Relaxed point defects in InGaAs2 (Pmc21)

Each is one defect in a periodic cell, named by the atoms that it adds and removes. Nearby atoms may have rearranged, and its site needn't be the most stable one. Unless it was free, the lattice is the bulk crystal's, which may come from another functional.

One interstitial In atom (As24Ga12In13, charge +3), relaxed in r2SCAN:
49
Lattice="0 7.209 -6.8392 0 7.209 6.8392 12.4136 0 0" pbc="T T T"
As 2.068 6.099 -4.354
As 10.328 6.098 -4.353
As 6.195 6.07 -4.336
As 0.007 9.531 -4.171
As 4.158 9.522 -4.173
As 8.275 9.54 -4.156
In 4.115 4.805 -3.377
In 8.288 4.797 -3.384
In 12.402 4.83 -3.409
Ga 2.159 8.317 -3.41
Ga 6.156 8.294 -3.399
Ga 10.354 8.317 -3.374
As 2.178 1.035 -0.972
As 2.057 8.29 -0.965
As 6.239 8.289 -0.953
As 10.335 1.083 -0.937
As 10.353 8.435 -0.942
As 4.141 4.924 -0.752
As 12.404 4.927 -0.76
As 4.145 12.082 -0.751
As 8.311 4.898 -0.73
As 0.013 12.133 -0.698
As 8.264 12.14 -0.697
In 0.132 2.294 -0.108
In 8.106 2.25 -0.097
Ga 10.364 6.22 -0.063
In 4.13 2.443 0.045
Ga 2.073 6.047 0.016
Ga 6.2 6.048 0.023
In 0.047 9.62 0.038
In 4.13 9.559 0.001
In 8.248 9.63 0.031
Ga 2.098 13.222 0.036
Ga 10.35 13.248 0.029
Ga 6.184 13.217 0.05
In 10.322 3.639 1.325
As 2.093 6.119 2.465
As 6.157 6.127 2.464
As 10.329 6.1 2.489
As 4.132 9.529 2.639
As 0.019 9.512 2.67
As 8.258 9.488 2.665
Ga 2.097 8.369 3.404
Ga 6.175 8.375 3.398
In 4.131 4.826 3.465
In 0.088 4.89 3.539
In 8.162 4.905 3.543
Ga 10.357 8.469 3.451
As 6.069 8.231 5.859

One interstitial In atom (As24Ga12In13, charge +1), relaxed in r2SCAN:
49
Lattice="0 7.209 -6.8392 0 7.209 6.8392 12.4136 0 0" pbc="T T T"
As 2.083 6.083 -4.383
As 6.189 6.093 -4.382
As 10.345 6.077 -4.39
As 0.089 9.469 -4.192
As 4.148 9.498 -4.196
As 8.193 9.472 -4.184
In 0.016 4.813 -3.441
In 4.136 4.789 -3.427
In 8.256 4.815 -3.447
Ga 2.141 8.31 -3.392
Ga 6.146 8.314 -3.388
Ga 10.351 8.322 -3.447
As 10.34 8.374 -0.99
As 10.346 1.131 -0.931
As 2.069 8.27 -0.944
As 6.197 8.27 -0.945
As 0.027 4.888 -0.797
As 4.131 4.872 -0.788
As 8.247 4.887 -0.799
As 4.14 12.039 -0.778
As 0.002 12.107 -0.748
As 8.27 12.11 -0.743
In 0.2 2.285 -0.095
In 8.084 2.287 -0.084
Ga 10.343 6.144 -0.062
In 4.139 2.377 0.012
Ga 2.083 6.019 -0.02
Ga 6.19 6.017 -0.024
In 4.135 9.545 0.002
In 0.02 9.589 0.007
In 8.245 9.59 0.005
Ga 2.097 13.191 -0.001
Ga 6.178 13.196 0
Ga 10.346 13.269 -0.016
In 10.35 3.591 1.274
As 2.096 6.09 2.438
As 6.187 6.09 2.434
As 10.346 6.164 2.499
As 0.013 9.505 2.644
As 4.137 9.499 2.625
As 8.254 9.507 2.642
In 4.144 4.8 3.426
Ga 2.087 8.344 3.354
Ga 6.187 8.341 3.357
In 0.064 4.843 3.469
In 8.217 4.845 3.473
Ga 10.34 8.434 3.451
As 2.182 8.195 5.811
As 6.1 8.2 5.811

One interstitial In atom (As24Ga12In13, charge +2, atomic moments summing to 0.6 μB), relaxed in r2SCAN:
49
Lattice="0 7.209 -6.8392 0 7.209 6.8392 12.4136 0 0" pbc="T T T"
As 2.073 6.079 -4.385
As 6.193 6.075 -4.375
As 10.337 6.074 -4.383
As 0.045 9.491 -4.201
As 4.15 9.499 -4.196
As 8.236 9.496 -4.19
In 0.001 4.805 -3.439
In 4.127 4.788 -3.418
In 8.269 4.796 -3.43
Ga 2.145 8.301 -3.416
Ga 6.153 8.297 -3.409
Ga 10.351 8.309 -3.431
As 2.062 8.267 -0.969
As 6.218 8.267 -0.963
As 10.343 8.398 -0.984
As 10.34 1.097 -0.945
As 0.004 4.893 -0.788
As 4.137 4.883 -0.786
As 8.276 4.884 -0.78
As 4.142 12.045 -0.776
As 0.005 12.109 -0.737
As 8.267 12.116 -0.734
In 0.172 2.272 -0.118
In 8.094 2.263 -0.103
Ga 10.35 6.179 -0.077
In 4.138 2.397 0.016
Ga 2.079 6.018 -0.019
Ga 6.195 6.02 -0.014
In 4.134 9.538 -0.013
In 0.033 9.593 0.007
In 8.243 9.601 0.005
Ga 2.098 13.193 0
Ga 6.18 13.198 0.01
Ga 10.347 13.248 -0.003
In 10.345 3.613 1.273
As 2.099 6.092 2.434
As 6.173 6.098 2.436
As 10.343 6.121 2.482
As 0.016 9.494 2.642
As 4.135 9.502 2.618
As 8.259 9.488 2.64
In 4.14 4.8 3.434
Ga 2.093 8.342 3.362
Ga 6.184 8.348 3.361
Ga 10.348 8.439 3.438
In 0.082 4.856 3.491
In 8.191 4.863 3.493
As 2.186 8.206 5.822
As 6.088 8.206 5.819

In in place of one As atom (As23Ga12In13, charge -2), loosely relaxed in r2SCAN:
48
Lattice="0 7.209 -6.8392 0 7.209 6.8392 12.4136 0 0" pbc="T T T"
As 2.155 6.071 -4.378
As 6.213 6.128 -4.38
As 10.269 6.072 -4.381
As 4.148 9.492 -4.186
As 8.253 9.495 -4.187
In 12.406 9.5 -4.193
In 0.005 4.878 -3.501
Ga 6.203 8.405 -3.46
In 4.182 4.794 -3.406
In 8.243 4.794 -3.404
Ga 2.092 8.338 -3.42
Ga 10.307 8.34 -3.42
As 2.079 1.102 -1.036
As 6.21 1.095 -0.953
As 10.352 1.107 -1.034
As 6.209 8.29 -0.981
As 0.001 4.947 -0.87
As 2.108 8.301 -0.935
As 10.303 8.298 -0.933
As 4.138 4.894 -0.763
As 8.277 4.892 -0.763
As 4.139 12.111 -0.793
As 8.277 12.112 -0.794
As 0.002 12.176 -0.724
In 0.01 2.419 -0.047
In 4.115 2.363 0.009
In 8.308 2.359 0.007
Ga 6.209 6.038 -0.008
Ga 2.053 6.058 -0.002
Ga 10.363 6.055 0.001
In -0.001 9.61 -0.049
In 4.159 9.592 0.003
In 8.257 9.592 0.008
Ga 2.087 13.292 0.001
Ga 6.209 13.251 -0.018
Ga 10.332 13.295 -0.003
As 6.205 6.068 2.462
As 2.062 6.157 2.454
As 10.353 6.156 2.459
As 0 9.536 2.614
As 4.196 9.51 2.636
As 8.213 9.508 2.643
In 4.098 4.808 3.394
In 8.313 4.81 3.393
Ga 6.205 8.312 3.42
Ga 2.106 8.396 3.354
Ga 10.312 8.397 3.357
In 0.002 4.851 3.457

In in place of one As atom (As23Ga12In13, charge -1, atomic moments summing to 0.6 μB), loosely relaxed in r2SCAN:
48
Lattice="0 7.209 -6.8392 0 7.209 6.8392 12.4136 0 0" pbc="T T T"
As 2.109 6.143 -4.371
As 6.21 6.106 -4.381
As 10.301 6.129 -4.384
As 4.196 9.516 -4.202
As 8.21 9.512 -4.21
In 12.403 9.48 -4.21
In 0 4.872 -3.494
In 4.143 4.823 -3.413
In 8.272 4.813 -3.416
Ga 2.166 8.423 -3.39
Ga 6.207 8.371 -3.449
Ga 10.235 8.404 -3.398
As 6.207 1.088 -0.966
As 6.211 8.291 -0.98
As 0.003 4.918 -0.864
As 2.115 8.288 -0.923
As 10.302 8.283 -0.926
As 4.144 4.89 -0.771
As 8.275 4.887 -0.774
As 4.141 12.108 -0.784
As 8.271 12.106 -0.79
As 0.002 12.145 -0.688
In 0.004 2.385 -0.075
In 4.124 2.361 -0.009
In 8.296 2.357 -0.016
Ga 2.059 6.027 -0.018
Ga 6.212 6.042 -0.014
Ga 10.362 6.023 -0.017
In 0 9.572 -0.035
In 4.162 9.592 0.007
In 8.26 9.59 0.007
Ga 2.097 13.29 0.003
Ga 6.207 13.251 -0.017
Ga 10.317 13.287 -0.008
As 2.069 6.109 2.444
As 10.352 6.099 2.445
As 6.207 6.111 2.452
As 0 9.525 2.618
As 4.157 9.517 2.637
As 8.253 9.509 2.638
In 4.138 4.822 3.407
In 8.276 4.819 3.401
Ga 2.089 8.373 3.359
Ga 6.203 8.356 3.409
Ga 10.329 8.368 3.357
In 0.01 4.906 3.532
As 2.081 8.298 5.802
As 10.344 8.297 5.799

As in place of one Ga atom (As49Ga23In24, charge +2), relaxed in r2SCAN:
96
Lattice="12.4136 -7.209 0 12.4136 7.209 0 0 -7.209 13.6784" pbc="T T T"
In 8.28 2.361 0.002
In 12.415 2.353 -0.001
In 16.552 2.354 -0.001
In 20.686 2.362 0.002
As 2.069 -1.084 2.436
As 6.206 -1.088 2.447
As 14.482 -1.086 2.417
As 22.759 -1.088 2.447
As 10.336 -1.082 2.455
As 18.629 -1.083 2.455
As 8.275 -4.887 2.644
As 12.415 -4.896 2.639
As 16.551 -4.897 2.639
As 8.276 2.322 2.644
As 12.414 2.325 2.652
As 16.552 2.325 2.652
In 12.422 -2.363 3.347
In 16.542 -2.363 3.347
Ga 14.483 1.158 3.343
Ga 10.341 -6.037 3.389
Ga 14.482 -6.037 3.383
In 4.135 -2.354 3.412
In 8.271 -2.366 3.415
In 20.694 -2.366 3.414
Ga 6.211 1.172 3.39
Ga 10.342 1.178 3.388
Ga 18.623 1.177 3.388
In 12.417 4.855 3.412
As 14.482 -6.165 5.851
As 6.222 -6.12 5.859
As 10.35 -6.117 5.862
As 18.616 -6.116 5.862
As 10.331 1.089 5.859
As 14.483 1.091 5.876
As 12.422 -2.338 6.048
As 16.544 -2.338 6.048
As 12.417 -9.542 6.06
As 4.135 -2.334 6.059
As 8.298 -2.319 6.061
As 20.667 -2.319 6.061
Ga 10.34 -8.386 6.83
Ga 14.483 -8.411 6.841
Ga 6.212 -1.177 6.828
As 14.483 -1.177 6.835
In 12.442 -4.914 6.874
In 16.522 -4.915 6.873
In 4.192 -4.844 6.875
In 8.288 -4.844 6.856
In 20.678 -4.844 6.856
Ga 10.327 -1.13 6.863
Ga 18.64 -1.13 6.863
In 12.36 2.365 6.875
As 6.22 -8.278 9.312
As 10.341 -8.288 9.292
As 14.484 -8.291 9.301
As 18.626 -8.289 9.291
As 10.333 -1.07 9.311
As 14.484 -1.083 9.319
As 12.396 -12.079 9.501
As 4.157 -4.87 9.501
As 8.277 -4.886 9.494
As 12.414 -4.905 9.499
As 16.552 -4.906 9.498
As 20.689 -4.885 9.495
Ga 2.07 -5.959 10.221
In 8.289 -9.574 10.274
In 12.41 -9.55 10.269
In 16.558 -9.549 10.269
Ga 6.217 -6.024 10.273
Ga 10.335 -6.04 10.259
Ga 14.483 -6.041 10.262
Ga 18.632 -6.041 10.258
Ga 22.749 -6.025 10.272
In 8.264 -2.366 10.274
In 12.361 -2.395 10.26
In 16.607 -2.396 10.259
As 2.07 -6.142 12.687
As 6.211 -6.127 12.727
As 10.345 -6.13 12.721
As 14.483 -6.128 12.718
As 18.621 -6.13 12.72
As 22.755 -6.127 12.727
As 8.278 -9.533 12.912
As 12.41 -9.538 12.905
As 16.556 -9.538 12.906
As 8.276 -2.325 12.912
As 12.418 -2.328 12.899
As 16.548 -2.327 12.899
Ga 2.069 -8.393 13.65
Ga 14.483 -8.396 13.621
In 12.417 -12.064 13.664
Ga 6.21 -8.39 13.656
Ga 10.346 -8.389 13.66
Ga 18.621 -8.39 13.66
Ga 22.757 -8.389 13.655
In 4.135 -4.855 13.664

As in place of one In atom (As49Ga24In23, charge +2), relaxed in r2SCAN:
96
Lattice="12.4136 -7.209 0 12.4136 7.209 0 0 -7.209 13.6784" pbc="T T T"
In 8.272 -4.782 0.041
In 16.556 -4.782 0.042
Ga 6.178 -1.152 0.002
Ga 10.291 -1.215 0.021
Ga 14.538 -1.215 0.021
Ga 18.652 -1.152 0.001
In 12.414 2.342 0.014
Ga 10.399 6.022 0.026
Ga 14.431 6.022 0.025
As 12.415 -4.885 2.523
As 2.073 -1.101 2.471
As 6.205 -1.075 2.464
As 10.325 -1.072 2.467
As 14.504 -1.072 2.467
As 18.625 -1.075 2.463
As 22.757 -1.1 2.471
As 8.275 2.33 2.637
As 16.556 2.33 2.637
As 8.252 -4.865 2.665
As 16.578 -4.865 2.666
As 12.415 2.328 2.651
Ga 10.295 -6.047 3.359
Ga 14.535 -6.048 3.359
In 4.155 -2.368 3.439
In 20.675 -2.368 3.439
In 12.415 -2.317 3.39
Ga 6.225 1.176 3.424
Ga 10.34 1.199 3.403
Ga 14.489 1.2 3.402
Ga 18.605 1.176 3.423
In 12.415 4.845 3.442
In 8.266 -2.345 3.458
In 16.564 -2.344 3.458
As 10.362 -6.107 5.833
As 14.468 -6.107 5.833
As 6.204 -6.115 5.886
As 18.626 -6.115 5.886
As 10.335 1.089 5.864
As 14.495 1.089 5.864
As 12.415 -2.332 6.041
As 12.415 -9.525 6.072
As 4.137 -2.315 6.077
As 8.278 -2.313 6.09
As 16.551 -2.313 6.089
As 20.692 -2.314 6.077
Ga 10.35 -8.373 6.8
Ga 14.48 -8.373 6.8
In 8.286 -4.845 6.826
In 12.415 -4.845 6.845
In 16.544 -4.845 6.827
Ga 6.206 -1.168 6.823
Ga 10.351 -1.166 6.812
Ga 14.478 -1.165 6.812
Ga 18.623 -1.168 6.822
In 12.415 2.359 6.784
In 4.134 -4.84 6.852
In 20.695 -4.839 6.852
As 6.202 -8.279 9.288
As 10.342 -8.275 9.281
As 14.486 -8.276 9.281
As 18.628 -8.279 9.288
As 10.352 -1.063 9.296
As 14.476 -1.063 9.296
As 12.414 -12.077 9.437
As 4.129 -4.878 9.504
As 8.278 -4.881 9.479
As 12.414 -4.882 9.484
As 16.55 -4.881 9.479
As 20.7 -4.878 9.504
In 8.272 -9.554 10.233
In 12.414 -9.573 10.2
In 16.557 -9.554 10.233
Ga 2.034 -5.997 10.209
Ga 6.205 -6.025 10.237
Ga 10.344 -6.026 10.239
Ga 14.484 -6.026 10.239
Ga 18.623 -6.024 10.236
Ga 22.795 -5.998 10.21
In 8.281 -2.352 10.242
In 12.414 -2.355 10.239
In 16.548 -2.352 10.243
As 10.362 -6.17 12.709
As 14.467 -6.17 12.709
As 6.17 -6.102 12.71
As 18.659 -6.102 12.71
As 1.978 -6.05 12.762
As 22.85 -6.051 12.762
As 12.415 -9.631 12.913
As 8.238 -9.504 12.882
As 16.591 -9.504 12.882
As 8.316 -2.281 12.892
As 12.415 -2.338 12.889
As 16.514 -2.28 12.893
As 12.414 -12.058 13.667
In 8.285 -4.845 13.671
In 16.544 -4.845 13.671

Ga in place of one As atom (As47Ga25In24, charge -2), relaxed in r2SCAN:
96
Lattice="12.4136 -7.209 0 12.4136 7.209 0 0 -7.209 13.6784" pbc="T T T"
Ga 2.068 -1.159 0.001
Ga 6.21 -1.182 -0.001
Ga 10.355 -1.176 0
Ga 14.458 -1.177 -0.001
Ga 22.747 -1.159 0.001
In 4.104 2.336 0.02
In 20.71 2.335 0.021
In 8.266 2.357 0.006
In 12.407 2.367 0.008
In 16.546 2.358 0.005
In 12.407 -4.844 0.135
As 2.088 -1.086 2.468
As 6.211 -1.093 2.467
As 10.358 -1.07 2.464
As 14.443 -1.07 2.463
As 18.592 -1.096 2.466
As 22.712 -1.086 2.468
As 8.234 -4.924 2.661
Ga 12.404 -4.922 2.684
As 16.572 -4.922 2.659
As 8.275 2.308 2.65
As 12.404 2.334 2.656
As 16.531 2.308 2.651
Ga 10.388 -5.986 3.382
Ga 14.42 -5.985 3.382
In 12.401 -2.48 3.38
In 4.131 -2.38 3.407
In 8.296 -2.387 3.393
In 16.505 -2.387 3.393
In 20.669 -2.381 3.409
Ga 6.215 1.173 3.394
Ga 10.34 1.171 3.397
Ga 14.47 1.17 3.397
Ga 18.591 1.171 3.394
In 12.399 4.878 3.4
As 6.198 -6.135 5.872
As 10.317 -6.147 5.882
As 14.493 -6.147 5.881
As 18.611 -6.135 5.873
As 10.336 1.078 5.875
As 14.473 1.078 5.875
As 12.407 -9.524 6.065
As 4.136 -2.327 6.063
As 8.277 -2.332 6.057
As 12.407 -2.302 6.059
As 16.535 -2.333 6.057
As 20.677 -2.327 6.065
Ga 10.332 -8.381 6.839
Ga 14.484 -8.38 6.839
In 4.132 -4.852 6.836
In 20.677 -4.853 6.837
In 12.405 -4.848 6.798
Ga 6.211 -1.187 6.821
Ga 10.352 -1.188 6.831
Ga 14.464 -1.188 6.831
Ga 18.603 -1.188 6.821
In 12.404 2.366 6.845
In 8.277 -4.86 6.851
In 16.532 -4.861 6.852
As 6.203 -8.298 9.297
As 10.333 -8.303 9.303
As 14.477 -8.302 9.303
As 18.608 -8.297 9.297
As 10.332 -1.088 9.296
As 14.478 -1.087 9.296
As 12.407 -12.103 9.487
As 4.137 -4.889 9.481
As 8.265 -4.885 9.499
As 12.408 -4.891 9.468
As 16.551 -4.885 9.499
As 20.678 -4.889 9.481
Ga 10.344 -6.035 10.246
Ga 14.474 -6.034 10.245
In 8.27 -9.578 10.282
In 12.405 -9.568 10.276
In 16.541 -9.578 10.281
Ga 2.073 -6.044 10.255
Ga 6.201 -6.037 10.254
Ga 18.617 -6.037 10.255
Ga 22.741 -6.045 10.255
In 8.266 -2.36 10.276
In 12.405 -2.369 10.265
In 16.544 -2.359 10.276
As 2.036 -6.12 12.695
As 6.193 -6.13 12.72
As 10.338 -6.123 12.713
As 14.476 -6.124 12.713
As 18.62 -6.13 12.721
As 22.778 -6.12 12.696
As 8.278 -9.544 12.923
As 12.406 -9.54 12.89
As 16.536 -9.542 12.922
As 8.264 -2.323 12.916
As 12.407 -2.316 12.912
As 16.551 -2.322 12.915
Ga 18.606 -8.392 13.676
